Relaxed surfaces of LiGeSbTe3 (P1)

Miller indices refer to the conventional cell with roughly a = 7.5 Å, b = 4.4 Å, c = 6.1 Å, alpha = 92.2°, beta = 114.3°, gamma = 71.9°. A slab's termination, or an adsorbate's site, needn't be the most stable one. Unless it was free, the lattice is the bulk crystal's, which may come from another functional.

A (210) slab (5 Ge, 5 Li, 5 Sb and 15 Te atoms), relaxed in r2SCAN with the first 6 atoms held:
30
Lattice="6.0855 0 0 -2.6362 9.3227 0 0 0 26.9859" pbc="T T F"
Te 2.653 2.569 13.34
Te -0.207 5.769 13.41
Te 3.044 8.821 13.418
Li -0.456 2.369 13.641
Sb 2.65 5.437 13.646
Ge -0.262 8.557 13.609
Te -0.167 5.593 7.299
Te 2.788 8.502 7.322
Te 2.756 2.506 7.394
Sb -0.413 2.776 7.54
Ge 2.595 5.633 7.601
Li -0.178 8.873 7.61
Ge 2.607 2.328 10.186
Sb 2.826 8.51 10.215
Te -0.214 2.495 10.332
Li -0.244 5.504 10.268
Te 2.855 5.569 10.369
Te -0.003 8.815 10.584
Li 2.958 8.6 16.349
Sb 2.632 2.477 16.634
Te -0.299 2.642 16.596
Te 2.904 5.651 16.568
Te 0.016 8.793 16.562
Ge -0.397 5.487 16.697
Ge -0.488 2.263 19.352
Sb -0.31 8.517 19.402
Te 2.829 2.595 19.542
Li 2.649 5.43 19.454
Te -0.326 5.685 19.546
Te 3.003 8.863 19.534

A (10-2) slab (5 Ge, 5 Li, 5 Sb and 15 Te atoms), relaxed in r2SCAN with the first 6 atoms held:
30
Lattice="4.4955 0 0 0.0218 12.8778 0 0 0 26.6761" pbc="T T F"
Sb 4.257 4.296 13.222
Ge 4.231 8.606 13.216
Te 1.622 6.497 13.339
Li 4.236 12.856 13.292
Te 1.608 10.675 13.385
Te 1.635 2.122 13.46
Te 1.638 10.665 7.324
Sb 4.393 4.301 7.363
Te 1.696 6.494 7.447
Te 1.638 2.077 7.472
Ge 4.339 8.622 7.492
Li 4.331 12.787 7.692
Te 3.829 4.214 10.216
Ge 1.906 2.15 10.278
Li 2 6.426 10.328
Te 3.897 8.586 10.28
Sb 1.921 10.752 10.275
Te 3.798 0.058 10.437
Te 3.742 0.076 16.232
Ge 1.882 2.186 16.408
Te 3.802 4.235 16.355
Li 1.969 6.438 16.369
Te 3.852 8.607 16.366
Sb 1.88 10.753 16.489
Li 4.278 12.817 18.973
Ge 4.239 8.607 19.137
Te 1.552 2.128 19.234
Sb 4.296 4.326 19.213
Te 1.617 6.518 19.224
Te 1.553 10.674 19.389

A (1-10) slab (5 Ge, 5 Li, 5 Sb and 15 Te atoms), relaxed in r2SCAN with the first 6 atoms held:
30
Lattice="6.0855 0 0 2.6989 9.3095 0 0 0 27.0186" pbc="T T F"
Te 2.867 0.069 13.349
Te 5.868 3.182 13.404
Te 2.59 6.209 13.444
Li 5.567 6.519 13.63
Sb 5.724 0.319 13.67
Ge 2.562 3.385 13.659
Te 5.9 3.315 7.274
Te 2.527 6.485 7.337
Te 2.68 0.17 7.371
Li 5.693 0.072 7.586
Sb 2.6 2.98 7.585
Ge 5.831 6.072 7.613
Li 5.757 3.358 10.221
Sb 2.664 6.46 10.179
Ge 2.733 0.157 10.27
Te 5.655 6.374 10.335
Te 2.786 3.139 10.407
Te 6.021 0.092 10.549
Li 2.78 0.265 16.402
Te 2.732 3.205 16.488
Ge 2.53 6.328 16.53
Te 5.774 6.208 16.589
Sb 5.581 3.211 16.732
Te 8.644 9.273 16.668
Ge 5.641 0.175 19.409
Li 2.55 3.438 19.401
Sb 5.434 6.599 19.441
Te 2.918 0.084 19.549
Te 2.641 6.273 19.502
Te 5.62 3.005 19.602

A (010) slab (4 Ge, 4 Li, 4 Sb and 12 Te atoms), relaxed in r2SCAN with the first 10 atoms held:
24
Lattice="6.0855 0 0 -3.1364 6.8157 0 0 0 30.1892" pbc="T T F"
Sb 2.588 4.234 11.78
Te 5.868 0.088 12.847
Ge 2.562 0.152 13.167
Te 2.59 2.764 14.262
Li -0.519 2.955 14.569
Te -0.52 5.629 15.621
Sb 2.337 5.705 16.02
Te -0.468 1.56 17.088
Ge 2.312 1.624 17.407
Te 2.34 4.236 18.502
Te -0.206 2.816 7.51
Sb 2.57 2.828 7.873
Te 2.919 5.458 8.821
Ge -0.368 5.165 8.97
Li -0.346 1.615 10.166
Te 2.784 1.388 10.279
Te -0.284 4.174 11.568
Li -0.742 4.377 18.778
Te 2.404 0.234 19.851
Sb 5.276 0.411 20.139
Ge 2.107 3.316 21.174
Te -0.601 2.97 21.397
Li -1.034 5.665 22.306
Te 2.109 5.674 22.594
